Relaxed structures from a DFT study of an O vacancy near the interface of HfO2 on Si(001)

They can include metastable forms and reference structures, such as a clean host or a free molecule. Learned potentials proposed many of the starting structures, and made any amorphous part.

A periodic cell (H4Hf39O89Si104, charge +2), relaxed in HSE06:
236
Lattice="10.8885 0 0 0 10.8885 0 -0.3885 -0.5417 31.6355" pbc="T T T"
O 1.277 9.292 0.196
O 1.195 4.004 0.34
Si 7.562 8.329 0.378
Si 0.083 10.387 0.386
Si 5.29 10.652 0.439
Si 7.43 3.148 0.716
Si 5.869 4.995 0.669
Si 10.865 5.122 0.678
Si 2.365 8.181 0.706
Si 2.157 2.988 1.136
Si 9.262 9.409 1.692
Si 6.507 1.296 1.813
Si 1.06 1.121 1.882
Si 9.264 3.99 1.938
Si 4.033 4.079 1.892
Si 6.671 6.761 1.946
Si 3.878 9.46 1.917
Si 1.128 6.692 1.976
Si 7.973 10.827 3.103
Si 10.625 2.581 3.244
Si 10.592 8.094 3.199
Si 5.212 2.6 3.28
Si 2.555 5.374 3.269
Si 8.033 5.436 3.325
Si 5.243 8.087 3.256
Si 2.529 10.814 3.281
Si 6.638 9.481 4.539
Si 9.279 1.228 4.595
Si 1.166 3.97 4.566
Si 6.607 4.017 4.583
Si 3.897 6.738 4.636
Si 1.111 9.434 4.565
Si 3.857 1.288 4.654
Si 9.363 6.768 4.678
Si 5.274 -0.077 5.934
Si 7.959 2.645 5.938
Si 2.488 8.09 5.94
Si 10.668 -0.093 5.95
Si 2.508 2.656 5.98
Si 5.254 5.364 5.968
Si 10.738 5.369 5.952
Si 7.965 8.138 5.956
Si 1.138 1.287 7.299
Si 6.608 1.289 7.32
Si 3.882 4.019 7.335
Si 9.345 4.01 7.274
Si 1.18 6.725 7.341
Si 6.614 6.759 7.294
Si 3.888 9.453 7.268
Si 9.322 9.462 7.341
Si 2.533 -0.066 8.617
Si 7.998 5.397 8.615
Si 5.238 8.102 8.644
Si 7.97 -0.058 8.694
Si 5.253 2.653 8.678
Si 10.693 2.667 8.652
Si 2.543 5.382 8.709
Si 10.692 8.095 8.679
Si 3.864 1.284 10.011
Si 9.346 1.324 10.022
Si 1.16 4.008 10.041
Si 6.644 4.057 9.978
Si 9.335 6.721 10.029
Si 3.921 6.752 10.045
Si 1.197 9.472 9.993
Si 6.579 9.459 10.025
Si -0.14 -0.029 11.337
Si 8.008 2.732 11.346
Si 5.211 -0.062 11.381
Si 2.527 2.644 11.392
Si 5.296 5.377 11.376
Si 10.71 5.385 11.405
Si 2.553 8.131 11.368
Si 7.929 8.062 11.356
Si 6.568 1.41 12.616
Si 9.341 9.472 12.573
Si 3.925 4.009 12.71
Si 1.231 6.75 12.72
Si 1.183 1.301 12.793
Si 9.357 4.041 12.794
Si 6.613 6.71 12.803
Si 3.871 9.467 12.792
Si 7.981 0.031 13.789
Si 10.683 8.137 13.943
Si 5.263 2.685 14.119
Si 2.644 5.396 14.079
Si 5.215 8.07 14.136
Si 2.537 -0.042 14.191
Si -0.127 2.711 14.16
Si 7.991 5.361 14.195
Si 6.677 9.589 15.138
Si 9.237 1.306 15.279
Si 9.462 6.763 15.394
Si 1.112 9.406 15.415
Si 1.312 4.083 15.502
Si 3.959 1.302 15.554
Si 6.588 4.017 15.585
Si 3.918 6.706 15.619
Si 8.12 8.352 16.416
Si 10.326 10.597 16.545
Si 1.98 7.603 16.632
Si 5.557 -0.005 16.732
Si 0.333 5.861 16.684
Si 7.684 2.291 16.751
Si 2.921 2.972 16.881
Si 5.153 5.206 17.09
O 9.177 9.494 17.192
O 6.64 1.114 17.306
O 6.982 7.672 17.314
O 4.045 4.018 17.58
H 8.389 2.834 17.937
O 10.591 0.431 18.007
H 2.17 8.023 18.037
O 5.012 9.925 17.966
O -0.023 5.416 18.195
O 2.37 2.351 18.294
O 5.749 5.769 18.512
Hf 5.992 8.034 19.009
Hf 9.219 10.257 19.296
Hf 0.993 1.411 19.436
O 7.73 8.994 19.396
O 1.688 10.329 19.536
O 3.926 7.949 19.557
Hf 3.693 10.04 19.701
O 10.577 2.856 19.783
O 8.593 6.172 19.841
O 8.082 0.925 19.895
Hf 10.126 4.877 19.937
O 4.307 1.113 19.957
O 5.961 3.047 20.039
Hf 3.919 3.222 20.126
O 10.127 8.782 20.284
O 2.484 4.611 20.446
Hf 6.844 5.002 20.418
O 8.506 3.801 20.617
O 5.511 9.797 20.622
O 6.536 7.164 20.733
O 10.49 0.407 20.777
Hf 6.236 0.998 20.76
O 4.82 5.117 21.012
O 2.074 2.013 21.055
Hf 3.33 6.671 21.089
Hf 8.412 7.868 21.157
Hf 9.223 2.051 21.354
O 0.356 5.285 21.528
O 1.515 7.679 21.541
Hf 0.852 9.612 21.462
O 2.938 10.116 21.636
O 7.696 9.86 21.873
O 7.338 1.983 22.19
O 4.003 2.974 22.193
Hf 1.69 3.839 22.256
O 4.441 7.695 22.302
O 9.16 6.355 22.416
O 6.912 4.966 22.483
O 5.265 0.541 22.632
O -0.207 2.844 22.565
Hf 3.229 0.926 22.69
Hf 5.749 9.129 22.689
O 10.198 8.735 22.824
O 3.005 5.534 22.864
Hf 0.174 6.783 22.962
Hf 4.995 4.622 23.125
O 1.037 -0.228 23.294
O 7.438 7.954 23.253
O 9.204 0.813 23.472
O 2.07 2.284 23.689
Hf 8.654 9.764 23.71
Hf 7.875 6.018 24.016
Hf 0.224 1.53 24.09
Hf 6.855 1.487 24.099
O 0.886 5.083 24.069
O 1.63 7.801 24.311
O 6.734 10.371 24.346
O 5.846 3.22 24.353
O 3.319 -0.198 24.475
O 5.8 5.976 24.535
O 5.017 8.625 24.719
O 9.958 6.658 24.842
O 3.675 4.383 24.906
Hf 2.609 6.1 24.901
Hf 1.668 9.651 25.217
O 8.552 4.422 25.333
O 5.251 1.267 25.575
O 0.261 2.897 25.579
O 8.862 9.633 25.725
O 0.782 0.471 25.817
Hf 10.561 4.847 25.779
O 7.705 7.073 25.84
O 7.983 1.523 25.859
Hf 4.786 10.268 25.873
Hf 4.458 3.027 26.019
Hf 5.735 7.298 26.045
O 3.717 6.897 26.431
O 1.475 5.738 26.548
Hf 9.456 7.8 26.566
O 0.367 8.781 26.712
O 3.061 9.536 26.769
Hf 7.878 3.268 26.982
O 5.861 3.911 27.096
O 6.25 9.216 27.056
O 2.736 2.783 27.23
Hf 8.035 -0.148 27.356
Hf 0.523 1.829 27.377
O 9.877 3.378 27.495
O 9.981 6.017 27.537
O 9.87 0.531 27.872
O 4.545 0.347 27.971
O 6.188 6.717 28.065
Hf 2.483 6.768 28.089
O 7.158 1.683 28.171
O 8.963 8.929 28.221
O 3.824 5.292 28.542
O 1.49 0.263 28.573
Hf -0.029 9.742 28.673
O 7.845 4.358 28.761
Hf 3.148 9.959 28.786
Hf 5.939 4.947 28.923
Hf 2.742 3.668 28.986
Hf 10.349 4.681 29.03
O 1.655 8.498 28.985
O 0.815 2.988 29.113
O 4.306 8.329 29.115
O 1.387 5.422 29.175
Hf 6.307 8.451 29.168
O 6.935 10.368 29.259
Hf 5.672 1.125 29.352
O 4.534 2.827 29.521
O 7.429 7.33 30.485
O 10.238 10.256 30.519
O 4.341 -0.123 30.648
O 5.399 5.077 30.826
H 7.341 2.275 30.897
O 9.877 5.054 30.904
H 2.642 6.992 31.181
O 5.986 8.938 31.59

A periodic cell (H4Hf39O89Si104, charge +1, net moment 1 μB), relaxed in HSE06:
236
Lattice="10.8885 0 0 0 10.8885 0 -0.3885 -0.5417 31.6355" pbc="T T T"
O 1.301 9.331 0.181
O 1.16 4.097 0.266
Si 7.594 8.349 0.394
Si 0.13 10.456 0.408
Si 5.306 10.655 0.444
Si 2.299 2.97 0.603
Si 7.429 3.184 0.723
Si 5.835 5.009 0.713
Si 10.855 5.169 0.662
Si 2.365 8.207 0.709
Si 9.287 9.456 1.686
Si 1.156 1.252 1.763
Si 6.514 1.318 1.806
Si 3.965 4.081 1.84
Si 9.275 4.019 1.933
Si 6.685 6.784 1.946
Si 3.889 9.477 1.918
Si 1.118 6.724 1.976
Si 7.984 -0.033 3.097
Si 2.526 -0.012 3.221
Si 5.19 2.637 3.237
Si 10.673 2.598 3.18
Si 2.568 5.397 3.238
Si 10.594 8.131 3.196
Si 8.042 5.459 3.32
Si 5.257 8.108 3.255
Si 1.176 3.997 4.53
Si 1.121 9.489 4.532
Si 6.646 9.509 4.531
Si 3.86 1.316 4.626
Si 9.309 1.278 4.553
Si 6.596 4.041 4.556
Si 3.887 6.763 4.613
Si 9.37 6.794 4.671
Si 10.671 -0.057 5.926
Si 5.274 -0.047 5.916
Si 7.965 2.671 5.905
Si 5.249 5.391 5.947
Si 10.75 5.386 5.93
Si 2.492 8.132 5.913
Si 7.968 8.161 5.947
Si 2.509 2.683 5.956
Si 1.142 1.314 7.282
Si 6.616 1.317 7.296
Si 3.883 4.04 7.317
Si 9.346 4.035 7.253
Si 1.186 6.755 7.315
Si 6.613 6.779 7.279
Si 3.889 9.481 7.255
Si 9.329 9.49 7.323
Si 2.533 -0.042 8.605
Si 10.691 2.688 8.635
Si 7.998 5.416 8.6
Si 5.236 8.123 8.63
Si 7.971 -0.036 8.677
Si 5.257 2.675 8.66
Si 2.543 5.407 8.689
Si 10.694 8.116 8.661
Si 3.867 1.304 9.998
Si 9.347 1.343 10.009
Si 1.16 4.031 10.025
Si 6.645 4.074 9.967
Si 9.336 6.741 10.014
Si 3.921 6.77 10.032
Si 1.198 9.491 9.981
Si 6.58 9.478 10.011
Si 10.746 -0.015 11.328
Si 8.006 2.746 11.337
Si 7.928 8.079 11.345
Si 5.21 -0.046 11.371
Si 2.525 2.663 11.379
Si 5.295 5.392 11.366
Si 10.707 5.4 11.395
Si 2.55 8.145 11.359
Si 6.568 1.421 12.611
Si 9.339 9.485 12.568
Si 3.922 4.022 12.703
Si 1.229 6.762 12.713
Si 1.182 1.315 12.783
Si 9.355 4.053 12.786
Si 6.612 6.724 12.794
Si 3.869 9.479 12.783
Si 7.977 0.04 13.789
Si 10.677 8.144 13.939
Si 5.258 2.693 14.114
Si 2.639 5.405 14.075
Si 5.211 8.079 14.13
Si 2.532 -0.033 14.184
Si -0.131 2.721 14.156
Si 7.987 5.37 14.19
Si 6.673 9.594 15.137
Si 9.235 1.312 15.281
Si 9.46 6.768 15.395
Si 1.107 9.413 15.412
Si 1.309 4.089 15.502
Si 3.955 1.305 15.551
Si 6.584 4.023 15.582
Si 3.915 6.712 15.617
Si 8.113 8.353 16.417
Si 10.32 10.599 16.549
Si 1.976 7.609 16.631
Si 5.551 -0.006 16.734
Si 0.329 5.862 16.693
Si 7.677 2.294 16.75
Si 2.915 2.97 16.882
Si 5.147 5.206 17.092
O 9.171 9.494 17.195
O 6.633 1.117 17.303
O 6.978 7.673 17.319
O 4.039 4.018 17.573
H 8.376 2.838 17.94
O 10.588 0.423 18.014
H 2.171 8.035 18.034
O 5.008 9.921 17.967
O -0.028 5.413 18.203
O 2.361 2.341 18.289
O 5.744 5.763 18.516
Hf 5.991 8.016 19.023
Hf 9.221 10.242 19.305
Hf 0.996 1.4 19.446
O 7.731 8.977 19.408
O 1.687 10.316 19.541
O 3.924 7.93 19.566
Hf 3.693 10.025 19.707
O 10.575 2.841 19.79
O 8.082 0.906 19.907
O 8.592 6.151 19.857
O 4.313 1.096 19.961
Hf 10.126 4.86 19.951
O 5.965 3.03 20.058
Hf 3.923 3.204 20.16
O 10.123 8.766 20.3
Hf 6.845 4.98 20.443
O 2.484 4.595 20.464
O 8.51 3.783 20.643
O 5.509 9.774 20.628
O 6.535 7.142 20.741
O 10.492 0.391 20.781
Hf 6.238 0.968 20.779
O 4.82 5.097 21.03
O 2.075 1.998 21.063
Hf 3.33 6.653 21.108
Hf 8.405 7.855 21.174
Hf 9.224 2.028 21.375
O 0.353 5.271 21.542
Hf 0.854 9.596 21.473
O 1.514 7.662 21.555
O 2.941 10.093 21.637
O 7.681 9.849 21.889
O 7.338 1.955 22.211
O 4.001 2.952 22.212
Hf 1.688 3.825 22.277
O 4.441 7.678 22.315
O 9.155 6.346 22.43
O 6.908 4.946 22.503
O 5.256 0.516 22.641
O -0.205 2.828 22.575
Hf 3.217 0.895 22.714
Hf 5.741 9.114 22.72
O 10.201 8.728 22.843
O 3.009 5.514 22.887
Hf 0.171 6.767 22.982
Hf 4.992 4.602 23.158
O 1.06 -0.232 23.288
O 7.434 7.942 23.264
O 9.226 0.784 23.463
O 2.07 2.268 23.7
Hf 8.648 9.751 23.726
Hf 7.871 6.003 24.039
Hf 0.228 1.51 24.106
Hf 6.827 1.476 24.122
O 0.882 5.065 24.081
O 1.633 7.778 24.322
O 5.827 3.199 24.372
O 6.72 10.354 24.367
O 3.329 -0.234 24.482
O 5.797 5.955 24.556
O 5.018 8.589 24.746
O 3.658 4.351 24.943
Hf 2.603 6.077 24.93
O 9.955 6.64 24.854
Hf 1.673 9.625 25.242
O 8.55 4.404 25.327
O 5.222 1.253 25.594
O 0.278 2.881 25.589
O 8.854 9.61 25.734
O 0.789 0.451 25.819
O 7.978 1.508 25.846
Hf 10.552 4.822 25.8
O 7.703 7.05 25.861
Hf 4.793 10.24 25.895
Hf 4.428 3.005 26.081
Hf 5.732 7.262 26.091
O 3.708 6.862 26.465
O 1.46 5.722 26.566
Hf 9.463 7.781 26.583
O 0.368 8.762 26.708
O 3.066 9.518 26.781
Hf 7.866 3.25 26.987
O 5.868 3.913 27.07
O 6.241 9.174 27.073
O 2.719 2.749 27.316
Hf 8.045 -0.173 27.375
Hf 0.532 1.818 27.393
O 9.866 3.372 27.48
O 9.97 5.997 27.553
O 9.875 0.512 27.873
O 4.551 0.321 27.988
Hf 2.472 6.719 28.126
O 6.16 6.671 28.104
O 7.172 1.65 28.16
O 8.976 8.911 28.23
O 1.494 0.24 28.577
O 3.79 5.239 28.591
Hf -0.027 9.729 28.706
O 7.831 4.312 28.777
Hf 3.152 9.936 28.809
Hf 5.903 4.869 28.965
O 1.65 8.471 28.985
O 0.764 2.964 29.12
Hf 2.717 3.617 29.106
Hf 10.315 4.658 29.055
O 4.295 8.306 29.143
O 1.369 5.376 29.204
Hf 6.302 8.413 29.197
O 6.949 10.337 29.25
Hf 5.693 1.101 29.363
O 4.663 2.87 29.435
O 7.461 7.342 30.502
O 10.242 10.269 30.525
O 4.358 -0.129 30.642
H 7.335 2.304 30.902
O 5.39 5.088 30.856
O 9.827 5.12 30.903
H 2.643 7.006 31.19
O 5.999 8.941 31.584

A periodic cell (H4Hf39O89Si104), relaxed in HSE06:
236
Lattice="10.8885 0 0 0 10.8885 0 -0.3885 -0.5417 31.6355" pbc="T T T"
O 1.35 9.376 0.173
Si 2.413 3.065 0.256
O 1.151 4.162 0.256
Si 7.639 8.382 0.408
Si 0.191 10.52 0.415
Si 5.338 10.677 0.456
Si 10.857 5.205 0.647
Si 7.443 3.212 0.745
Si 2.387 8.233 0.713
Si 5.826 5.018 0.761
Si 1.293 1.375 1.633
Si 9.335 9.501 1.686
Si 6.534 1.343 1.822
Si 3.928 4.057 1.811
Si 9.301 4.047 1.935
Si 6.714 6.811 1.945
Si 3.919 9.497 1.92
Si 1.127 6.753 1.969
Si 8.015 -0.006 3.099
Si 10.749 2.616 3.115
Si 2.543 0.046 3.168
Si 5.196 2.676 3.229
Si 2.597 5.417 3.213
Si 10.621 8.166 3.197
Si 8.063 5.48 3.321
Si 5.288 8.131 3.256
Si 9.366 1.319 4.514
Si 1.2 4.025 4.508
Si 6.614 4.062 4.549
Si 1.154 9.537 4.506
Si 6.673 9.535 4.529
Si 3.881 1.336 4.61
Si 3.901 6.783 4.597
Si 9.393 6.82 4.665
Si 5.292 -0.024 5.907
Si 10.695 -0.027 5.909
Si 2.527 2.706 5.937
Si 8.003 2.693 5.879
Si 5.264 5.413 5.936
Si 10.772 5.406 5.917
Si 2.517 8.166 5.892
Si 7.989 8.181 5.944
Si 9.367 4.057 7.242
Si 3.908 9.503 7.246
Si 1.163 1.339 7.27
Si 6.646 1.34 7.275
Si 3.9 4.059 7.304
Si 1.208 6.781 7.295
Si 6.628 6.798 7.272
Si 9.353 9.515 7.309
Si 2.548 -0.022 8.595
Si 5.277 2.692 8.644
Si 10.707 2.707 8.626
Si 8.013 5.431 8.591
Si 5.25 8.141 8.623
Si 10.712 8.134 8.647
Si 7.987 -0.017 8.664
Si 2.558 5.427 8.675
Si 3.885 1.321 9.986
Si 9.361 1.359 9.999
Si 1.174 4.049 10.015
Si 6.659 4.089 9.958
Si 3.934 6.784 10.024
Si 9.351 6.758 10.002
Si 1.212 9.507 9.971
Si 6.596 9.495 10.001
Si -0.133 -0.004 11.32
Si 8.015 2.756 11.329
Si 7.939 8.091 11.337
Si 5.221 -0.034 11.363
Si 2.538 2.676 11.368
Si 5.304 5.402 11.359
Si 10.716 5.413 11.386
Si 2.559 8.157 11.35
Si 6.577 1.431 12.607
Si 9.348 9.495 12.563
Si 3.931 4.033 12.698
Si 1.236 6.773 12.707
Si 1.192 1.326 12.774
Si 9.362 4.063 12.779
Si 6.621 6.733 12.787
Si 3.877 9.489 12.775
Si 7.981 0.044 13.787
Si 10.681 8.15 13.937
Si -0.128 2.727 14.149
Si 5.263 2.698 14.11
Si 2.641 5.411 14.071
Si 5.214 8.084 14.123
Si 2.535 -0.028 14.177
Si 7.992 5.376 14.185
Si 6.675 9.596 15.134
Si 9.239 1.315 15.279
Si 9.463 6.772 15.394
Si 1.108 9.418 15.41
Si 3.957 1.308 15.546
Si 1.309 4.094 15.497
Si 6.586 4.027 15.58
Si 3.917 6.716 15.612
Si 8.107 8.351 16.417
Si 1.977 7.611 16.628
Si 10.317 10.598 16.55
Si 5.548 -0.009 16.733
Si 7.676 2.295 16.748
Si 0.327 5.862 16.699
Si 2.909 2.967 16.878
Si 5.141 5.205 17.09
O 9.167 9.491 17.193
O 6.633 1.115 17.296
O 6.974 7.67 17.319
O 4.031 4.018 17.557
H 8.372 2.836 17.941
O 10.581 0.417 18.016
H 2.177 8.041 18.029
O 5.002 9.916 17.961
O -0.034 5.409 18.207
O 2.345 2.329 18.275
O 5.732 5.759 18.515
Hf 5.982 8.001 19.029
Hf 9.216 10.232 19.308
Hf 0.992 1.395 19.45
O 7.722 8.969 19.412
O 1.679 10.307 19.538
O 3.914 7.913 19.57
Hf 3.686 10.013 19.706
O 10.564 2.83 19.789
O 8.074 0.892 19.909
O 8.58 6.136 19.862
O 4.315 1.081 19.955
Hf 10.116 4.848 19.957
O 5.962 3.016 20.07
Hf 3.923 3.187 20.195
O 10.11 8.754 20.306
O 2.476 4.579 20.479
Hf 6.836 4.961 20.462
O 5.496 9.752 20.628
O 8.505 3.771 20.663
O 6.524 7.124 20.742
O 10.485 0.379 20.777
Hf 6.233 0.934 20.79
O 4.81 5.079 21.045
O 2.073 1.985 21.064
Hf 3.323 6.637 21.124
Hf 8.387 7.848 21.182
Hf 9.214 2.008 21.39
O 0.339 5.263 21.545
Hf 0.848 9.583 21.476
O 1.505 7.648 21.564
O 2.937 10.072 21.63
O 7.65 9.852 21.895
O 7.325 1.931 22.222
O 3.998 2.927 22.231
Hf 1.673 3.815 22.291
O 4.429 7.668 22.323
O 9.137 6.343 22.433
O 6.892 4.933 22.515
O 5.236 0.491 22.644
O -0.213 2.817 22.575
Hf 3.194 0.864 22.734
Hf 5.717 9.106 22.748
O 3.005 5.493 22.907
O 10.189 8.726 22.852
Hf 0.154 6.756 22.995
Hf 4.981 4.58 23.191
O 1.074 -0.234 23.269
O 7.417 7.94 23.263
O 9.241 0.76 23.438
O 2.056 2.254 23.699
Hf 8.629 9.747 23.733
Hf 7.85 5.997 24.048
Hf 0.22 1.489 24.108
Hf 6.777 1.474 24.131
O 0.863 5.049 24.079
O 1.621 7.754 24.332
O 5.82 3.197 24.4
O 6.692 10.344 24.387
O 3.322 -0.27 24.483
O 5.769 5.948 24.565
O 4.998 8.563 24.767
O 9.934 6.627 24.854
O 3.624 4.308 24.978
Hf 2.586 6.049 24.953
O 8.527 4.395 25.296
Hf 1.667 9.596 25.265
O 5.162 1.254 25.595
O 0.281 2.863 25.583
O 8.844 9.596 25.73
O 0.768 0.42 25.806
O 7.954 1.498 25.82
Hf 10.52 4.795 25.803
O 7.678 7.036 25.868
Hf 4.787 10.224 25.914
Hf 5.707 7.237 26.128
Hf 4.367 2.985 26.163
O 3.681 6.819 26.498
O 1.426 5.686 26.569
Hf 9.445 7.766 26.587
O 0.356 8.732 26.709
O 3.061 9.498 26.79
Hf 7.82 3.247 26.964
O 5.843 3.944 27.046
O 6.23 9.153 27.076
Hf 8.038 -0.178 27.378
Hf 0.525 1.808 27.394
O 2.665 2.687 27.377
O 9.819 3.36 27.429
O 9.932 5.977 27.543
O 9.864 0.489 27.87
O 4.542 0.301 27.99
O 7.157 1.643 28.13
O 6.128 6.657 28.131
Hf 2.412 6.652 28.154
O 8.961 8.892 28.231
O 1.478 0.213 28.567
O 3.732 5.22 28.689
Hf -0.035 9.712 28.717
O 7.817 4.298 28.768
Hf 3.151 9.917 28.826
Hf 5.853 4.832 28.99
O 1.65 8.443 28.983
O 0.656 2.95 29.104
Hf 10.211 4.627 29.056
Hf 2.625 3.569 29.217
O 1.29 5.337 29.214
O 4.33 8.346 29.204
Hf 6.327 8.409 29.213
O 6.961 10.344 29.233
O 4.719 2.887 29.341
Hf 5.682 1.104 29.361
O 7.5 7.366 30.518
O 10.248 10.263 30.525
O 4.384 -0.102 30.658
H 7.327 2.333 30.916
O 5.419 5.068 30.885
O 9.777 5.148 30.903
H 2.662 7.022 31.196
O 6.044 8.974 31.594
